Relaxed surfaces of Zr2Ni6Cu (C2/m)

Miller indices refer to the conventional cell with roughly a = 4.7 Å, b = 8.2 Å, c = 6.3 Å, beta = 105.9°. A slab's termination, or an adsorbate's site, needn't be the most stable one. Unless it was free, the lattice is the bulk crystal's, which may come from another functional.

A (001) slab (2 Cu, 12 Ni and 4 Zr atoms), relaxed in r2SCAN with the first 9 atoms held:
18
Lattice="4.6858 0 0 2.3429 4.0737 0 0 0 25.3894" pbc="T T F"
Cu 4.676 0 6.248
Ni 3.485 2.03 6.367
Ni 5.827 2.044 6.367
Zr 2.346 0 7.829
Ni 4.66 1.344 8.356
Ni 2.317 2.73 8.356
Ni 2.967 1.365 10.202
Ni 5.309 2.709 10.202
Zr 0.582 0 10.614
Cu 2.965 0 12.26
Ni 1.788 2.03 12.273
Ni 4.131 2.043 12.273
Zr 0.641 0 13.949
Ni 2.967 1.322 14.353
Ni 5.31 2.751 14.353
Ni 1.117 1.307 16.156
Ni 3.46 2.767 16.156
Zr 3.406 0 16.576

A (001) slab with H added as an adsorbate (6 Cu, 1 H, 36 Ni and 12 Zr atoms), relaxed in r2SCAN with the first 27 atoms held:
55
Lattice="7.0286 4.0737 0 -7.0286 4.0737 0 0 0 25.3894" pbc="T T F"
Cu -2.353 4.074 6.248
Cu 2.333 4.074 6.248
Cu 7.019 4.074 6.248
Ni -1.201 2.03 6.367
Ni 1.142 2.044 6.367
Ni 3.485 2.03 6.367
Ni -1.201 6.118 6.367
Ni 1.142 6.103 6.367
Ni 3.485 6.118 6.367
Zr -4.682 4.074 7.829
Zr 0.004 4.074 7.829
Zr 4.689 4.074 7.829
Ni -0.026 1.344 8.356
Ni -2.369 2.73 8.356
Ni 2.317 2.73 8.356
Ni -2.369 5.417 8.356
Ni 2.317 5.417 8.356
Ni -0.026 6.804 8.356
Ni -1.719 1.365 10.202
Ni -4.062 2.709 10.202
Ni 0.624 2.709 10.202
Ni -4.062 5.439 10.202
Ni 0.624 5.439 10.202
Ni -1.719 6.782 10.202
Zr -6.447 4.074 10.614
Zr -1.761 4.074 10.614
Zr 2.925 4.074 10.614
Ni -2.898 2.03 12.267
Ni -0.554 2.04 12.274
Ni 1.789 2.032 12.272
Cu -4.065 4.073 12.269
Cu 0.619 4.073 12.261
Cu 5.305 4.073 12.26
Ni -2.898 6.117 12.267
Ni -0.554 6.107 12.274
Ni 1.789 6.114 12.272
Zr -6.383 4.073 13.95
Zr 2.978 4.073 13.936
Zr -1.703 4.073 13.955
Ni -1.733 1.315 14.353
Ni -4.055 2.739 14.366
Ni 0.621 2.748 14.352
Ni -4.055 5.406 14.366
Ni 0.621 5.398 14.352
Ni -1.733 6.831 14.354
Ni 1.08 1.294 16.155
Ni -1.27 2.773 16.151
Ni 3.414 2.77 16.187
Ni -1.27 5.373 16.152
Ni 3.414 5.376 16.187
Ni 1.08 6.853 16.154
Zr -3.655 4.073 16.571
Zr 0.993 4.073 16.557
Zr 5.756 4.073 16.563
H 3.44 4.073 17.232

A (001) slab with H added as an adsorbate (6 Cu, 1 H, 36 Ni and 12 Zr atoms), relaxed in r2SCAN with the first 27 atoms held:
55
Lattice="7.0286 4.0737 0 -7.0286 4.0737 0 0 0 25.3894" pbc="T T F"
Cu -2.353 4.074 6.248
Cu 2.333 4.074 6.248
Cu 7.019 4.074 6.248
Ni -1.201 2.03 6.367
Ni 1.142 2.044 6.367
Ni 3.485 2.03 6.367
Ni -1.201 6.118 6.367
Ni 1.142 6.103 6.367
Ni 3.485 6.118 6.367
Zr -4.682 4.074 7.829
Zr 0.004 4.074 7.829
Zr 4.689 4.074 7.829
Ni -0.026 1.344 8.356
Ni -2.369 2.73 8.356
Ni 2.317 2.73 8.356
Ni -2.369 5.417 8.356
Ni 2.317 5.417 8.356
Ni -0.026 6.804 8.356
Ni -1.719 1.365 10.202
Ni -4.062 2.709 10.202
Ni 0.624 2.709 10.202
Ni -4.062 5.439 10.202
Ni 0.624 5.439 10.202
Ni -1.719 6.782 10.202
Zr -6.447 4.074 10.614
Zr -1.761 4.074 10.614
Zr 2.925 4.074 10.614
Ni -2.897 2.031 12.271
Ni -0.555 2.04 12.272
Ni 1.789 2.033 12.274
Cu -4.063 4.074 12.26
Cu 0.62 4.073 12.263
Cu 5.307 4.074 12.265
Ni -2.896 6.119 12.265
Ni -0.556 6.108 12.286
Ni 1.788 6.116 12.27
Zr 2.985 4.073 13.948
Zr -6.376 4.085 13.961
Zr -1.694 4.075 13.953
Ni -1.727 1.326 14.349
Ni -4.051 5.399 14.335
Ni 0.621 2.741 14.357
Ni -4.059 2.752 14.351
Ni 0.634 5.4 14.351
Ni -1.747 6.824 14.371
Ni 3.473 5.378 16.146
Ni 1.139 1.31 16.222
Ni 3.484 2.737 16.22
Ni -1.235 2.761 16.154
Ni -1.205 5.375 16.154
Ni 1.129 6.833 16.156
Zr -3.613 4.079 16.57
Zr 1.071 4.059 16.568
Zr 5.765 4.08 16.571
H 2.282 2.133 17.218
